Relaxed structures from a DFT study of CH2CN adsorbed on Mo(110)

They can include metastable forms and reference structures, such as a clean host or a free molecule. Learned potentials proposed many of the starting structures, and made any amorphous part.

A slab (C2H2Mo64N), relaxed in rev-vdW-DF2 with the first 32 atoms held:
69
Lattice="10.9074 0 0 -3.6358 10.2836 0 0 0 22.5" pbc="T T F"
Mo 0 0 6
Mo 2.727 0 6
Mo 5.454 0 6
Mo 8.181 0 6
Mo -0.909 2.571 6
Mo 1.818 2.571 6
Mo 4.545 2.571 6
Mo 7.272 2.571 6
Mo -1.818 5.142 6
Mo 0.909 5.142 6
Mo 3.636 5.142 6
Mo 6.363 5.142 6
Mo -2.727 7.713 6
Mo 0 7.713 6
Mo 2.727 7.713 6
Mo 5.454 7.713 6
Mo 0.909 1.285 8.226
Mo 3.636 1.285 8.226
Mo 6.363 1.285 8.226
Mo 9.089 1.285 8.226
Mo 0 3.856 8.226
Mo 2.727 3.856 8.226
Mo 5.454 3.856 8.226
Mo 8.181 3.856 8.226
Mo -0.909 6.427 8.226
Mo 1.818 6.427 8.226
Mo 4.545 6.427 8.226
Mo 7.272 6.427 8.226
Mo -1.818 8.998 8.226
Mo 0.909 8.998 8.226
Mo 3.636 8.998 8.226
Mo 6.363 8.998 8.226
Mo 2.724 0.002 10.449
Mo 0.933 5.155 10.444
Mo 4.527 10.264 10.435
Mo 10.884 0.007 10.48
Mo -0.904 2.577 10.463
Mo 1.82 2.577 10.471
Mo 4.548 2.573 10.452
Mo 7.282 2.566 10.479
Mo -1.806 5.138 10.482
Mo 3.646 5.144 10.464
Mo 6.366 5.144 10.456
Mo -0.003 7.711 10.463
Mo 2.726 7.71 10.465
Mo 5.46 7.707 10.47
Mo 8.174 7.719 10.46
Mo 1.811 10.282 10.451
Mo 0.969 1.308 12.636
Mo 3.67 1.282 12.603
Mo 6.318 1.275 12.608
Mo 2.75 3.876 12.593
Mo 5.478 3.853 12.613
Mo -0.903 6.434 12.585
Mo 1.818 6.409 12.599
Mo 4.555 6.429 12.598
Mo 7.283 6.437 12.616
Mo -1.819 9.034 12.597
Mo 0.9 8.992 12.603
Mo 3.608 8.995 12.572
Mo 6.4 8.99 12.636
Mo 9 1.19 12.665
Mo 0.021 3.877 12.665
Mo 8.103 3.889 12.682
N 9.525 2.999 13.889
C -0.54 1.937 14.17
C 9.808 0.795 14.837
H 6.841 10.263 15.13
H 8.928 0.931 15.48

A slab (C2H2Mo64N), relaxed in rev-vdW-DF2 with the first 32 atoms held:
69
Lattice="10.9074 0 0 -3.6358 10.2836 0 0 0 22.5" pbc="T T F"
Mo 0 0 6
Mo 2.727 0 6
Mo 5.454 0 6
Mo 8.181 0 6
Mo -0.909 2.571 6
Mo 1.818 2.571 6
Mo 4.545 2.571 6
Mo 7.272 2.571 6
Mo -1.818 5.142 6
Mo 0.909 5.142 6
Mo 3.636 5.142 6
Mo 6.363 5.142 6
Mo -2.727 7.713 6
Mo 0 7.713 6
Mo 2.727 7.713 6
Mo 5.454 7.713 6
Mo 0.909 1.285 8.226
Mo 3.636 1.285 8.226
Mo 6.363 1.285 8.226
Mo 9.089 1.285 8.226
Mo 0 3.856 8.226
Mo 2.727 3.856 8.226
Mo 5.454 3.856 8.226
Mo 8.181 3.856 8.226
Mo -0.909 6.427 8.226
Mo 1.818 6.427 8.226
Mo 4.545 6.427 8.226
Mo 7.272 6.427 8.226
Mo -1.818 8.998 8.226
Mo 0.909 8.998 8.226
Mo 3.636 8.998 8.226
Mo 6.363 8.998 8.226
Mo 1.813 2.543 10.444
Mo 7.269 2.574 10.45
Mo 5.466 7.737 10.435
Mo 0.002 0.002 10.465
Mo 8.18 0.007 10.451
Mo -0.908 2.574 10.464
Mo 4.54 2.567 10.471
Mo 0.916 5.132 10.482
Mo 3.632 5.135 10.463
Mo 9.082 5.146 10.46
Mo 6.348 5.163 10.48
Mo -2.719 7.709 10.47
Mo 0 7.709 10.456
Mo 2.735 7.705 10.479
Mo -0.908 10.274 10.464
Mo 1.817 10.28 10.452
Mo 0.926 1.292 12.599
Mo 3.625 1.258 12.593
Mo 6.377 1.256 12.603
Mo 9.093 1.297 12.603
Mo -0.004 3.849 12.585
Mo 5.452 3.794 12.638
Mo 8.147 3.847 12.598
Mo -0.914 6.413 12.616
Mo 7.293 6.396 12.636
Mo -1.816 8.989 12.598
Mo 0.92 8.977 12.613
Mo 3.631 9.045 12.608
Mo 6.357 9.026 12.573
Mo 2.713 3.829 12.664
Mo 1.763 6.489 12.682
Mo 4.606 6.544 12.665
N 3.075 5.443 13.888
C 4.36 5.009 14.173
C 5.244 5.923 14.84
H 6.236 5.569 15.137
H 4.815 6.706 15.479

A slab (C2H2Mo64N), relaxed in rev-vdW-DF2 with the first 32 atoms held:
69
Lattice="10.9074 0 0 -3.6358 10.2836 0 0 0 22.5" pbc="T T F"
Mo 0 0 6
Mo 2.727 0 6
Mo 5.454 0 6
Mo 8.181 0 6
Mo -0.909 2.571 6
Mo 1.818 2.571 6
Mo 4.545 2.571 6
Mo 7.272 2.571 6
Mo -1.818 5.142 6
Mo 0.909 5.142 6
Mo 3.636 5.142 6
Mo 6.363 5.142 6
Mo -2.727 7.713 6
Mo 0 7.713 6
Mo 2.727 7.713 6
Mo 5.454 7.713 6
Mo 0.909 1.285 8.226
Mo 3.636 1.285 8.226
Mo 6.363 1.285 8.226
Mo 9.089 1.285 8.226
Mo 0 3.856 8.226
Mo 2.727 3.856 8.226
Mo 5.454 3.856 8.226
Mo 8.181 3.856 8.226
Mo -0.909 6.427 8.226
Mo 1.818 6.427 8.226
Mo 4.545 6.427 8.226
Mo 7.272 6.427 8.226
Mo -1.818 8.998 8.226
Mo 0.909 8.998 8.226
Mo 3.636 8.998 8.226
Mo 6.363 8.998 8.226
Mo 1.813 2.543 10.444
Mo 7.269 2.574 10.449
Mo 5.466 7.736 10.435
Mo 0.002 0.002 10.465
Mo 8.18 0.007 10.451
Mo -0.908 2.574 10.463
Mo 4.54 2.567 10.471
Mo 0.916 5.132 10.482
Mo 3.632 5.135 10.464
Mo 9.082 5.146 10.46
Mo 6.348 5.162 10.48
Mo -2.719 7.709 10.47
Mo -0.001 7.709 10.456
Mo 2.735 7.705 10.479
Mo -0.908 10.274 10.464
Mo 1.817 10.28 10.452
Mo 0.926 1.292 12.599
Mo 3.625 1.257 12.593
Mo 6.378 1.255 12.603
Mo 9.093 1.297 12.603
Mo -0.004 3.849 12.585
Mo 5.452 3.792 12.636
Mo 8.147 3.846 12.597
Mo -0.915 6.413 12.616
Mo 7.293 6.395 12.636
Mo -1.816 8.988 12.598
Mo 0.92 8.977 12.613
Mo 3.631 9.045 12.608
Mo 6.357 9.026 12.572
Mo 2.714 3.829 12.665
Mo 1.761 6.489 12.681
Mo 4.606 6.544 12.666
N 3.073 5.446 13.888
C 4.356 5.005 14.17
C 5.246 5.914 14.837
H 6.238 5.555 15.131
H 4.823 6.697 15.481

A slab (C2H2Mo64N), relaxed in rev-vdW-DF2 with the first 32 atoms held:
69
Lattice="10.9074 0 0 -3.6358 10.2836 0 0 0 22.5" pbc="T T F"
Mo 0 0 6
Mo 2.727 0 6
Mo 5.454 0 6
Mo 8.181 0 6
Mo -0.909 2.571 6
Mo 1.818 2.571 6
Mo 4.545 2.571 6
Mo 7.272 2.571 6
Mo -1.818 5.142 6
Mo 0.909 5.142 6
Mo 3.636 5.142 6
Mo 6.363 5.142 6
Mo -2.727 7.713 6
Mo 0 7.713 6
Mo 2.727 7.713 6
Mo 5.454 7.713 6
Mo 0.909 1.285 8.226
Mo 3.636 1.285 8.226
Mo 6.363 1.285 8.226
Mo 9.089 1.285 8.226
Mo 0 3.856 8.226
Mo 2.727 3.856 8.226
Mo 5.454 3.856 8.226
Mo 8.181 3.856 8.226
Mo -0.909 6.427 8.226
Mo 1.818 6.427 8.226
Mo 4.545 6.427 8.226
Mo 7.272 6.427 8.226
Mo -1.818 8.998 8.226
Mo 0.909 8.998 8.226
Mo 3.636 8.998 8.226
Mo 6.363 8.998 8.226
Mo 5.468 0.029 10.425
Mo 9.083 5.115 10.443
Mo -0.906 2.567 10.466
Mo 1.818 2.568 10.456
Mo 4.538 2.574 10.461
Mo 7.271 2.571 10.466
Mo 0.907 5.14 10.474
Mo 3.626 5.148 10.463
Mo 6.36 5.143 10.46
Mo -2.724 7.702 10.473
Mo 0.007 7.701 10.466
Mo 2.723 7.73 10.472
Mo 5.452 7.712 10.452
Mo -3.636 10.281 10.459
Mo -0.902 10.271 10.478
Mo 4.552 10.281 10.466
Mo 0.911 1.264 12.608
Mo 3.634 1.31 12.597
Mo 6.349 1.276 12.583
Mo 9.087 1.285 12.6
Mo -0.001 3.842 12.597
Mo 2.718 3.835 12.624
Mo 5.46 3.854 12.595
Mo 8.195 3.865 12.592
Mo -0.937 6.395 12.616
Mo 4.542 6.424 12.606
Mo 7.241 6.425 12.593
Mo 0.934 9.027 12.632
Mo 3.665 8.996 12.595
Mo 6.372 8.985 12.61
Mo 1.87 6.338 12.717
Mo -1.877 9.028 12.687
N -0.584 8.013 13.944
C 0.715 7.689 14.235
C 1.344 6.74 15.04
H 2.364 6.933 15.376
H 0.753 6.039 15.638

A slab (C2H2Mo64N), relaxed in rev-vdW-DF2 with the first 32 atoms held:
69
Lattice="10.9074 0 0 -3.6358 10.2836 0 0 0 22.5" pbc="T T F"
Mo 0 0 6
Mo 2.727 0 6
Mo 5.454 0 6
Mo 8.181 0 6
Mo -0.909 2.571 6
Mo 1.818 2.571 6
Mo 4.545 2.571 6
Mo 7.272 2.571 6
Mo -1.818 5.142 6
Mo 0.909 5.142 6
Mo 3.636 5.142 6
Mo 6.363 5.142 6
Mo -2.727 7.713 6
Mo 0 7.713 6
Mo 2.727 7.713 6
Mo 5.454 7.713 6
Mo 0.909 1.285 8.226
Mo 3.636 1.285 8.226
Mo 6.363 1.285 8.226
Mo 9.089 1.285 8.226
Mo 0 3.856 8.226
Mo 2.727 3.856 8.226
Mo 5.454 3.856 8.226
Mo 8.181 3.856 8.226
Mo -0.909 6.427 8.226
Mo 1.818 6.427 8.226
Mo 4.545 6.427 8.226
Mo 7.272 6.427 8.226
Mo -1.818 8.998 8.226
Mo 0.909 8.998 8.226
Mo 3.636 8.998 8.226
Mo 6.363 8.998 8.226
Mo 7.264 2.54 10.431
Mo 3.642 5.144 10.449
Mo 4.545 10.259 10.438
Mo 2.725 0.002 10.458
Mo 10.903 0.002 10.472
Mo 1.815 2.576 10.47
Mo 4.544 2.572 10.453
Mo 9.983 2.569 10.472
Mo -1.805 5.138 10.495
Mo 0.919 5.139 10.459
Mo 6.362 5.145 10.458
Mo -2.726 7.714 10.467
Mo -0.006 7.718 10.47
Mo 2.728 7.712 10.467
Mo 5.458 7.711 10.456
Mo 1.813 10.276 10.468
Mo 1.006 1.247 12.6
Mo 3.644 1.289 12.616
Mo 6.366 1.286 12.569
Mo 2.745 3.861 12.602
Mo 5.461 3.867 12.605
Mo 8.075 3.935 12.649
Mo -0.933 6.439 12.632
Mo 1.859 6.435 12.581
Mo 4.552 6.432 12.61
Mo 7.223 6.494 12.614
Mo -1.804 8.985 12.621
Mo 0.908 9.005 12.597
Mo 3.666 9.021 12.593
Mo 6.362 9.038 12.612
Mo 9.129 1.303 12.677
Mo 0.104 3.89 12.717
N 9.495 2.816 13.983
C 9.382 4.114 14.302
C -0.504 4.99 14.744
H -0.807 6.035 14.959
H 0.317 4.644 15.384
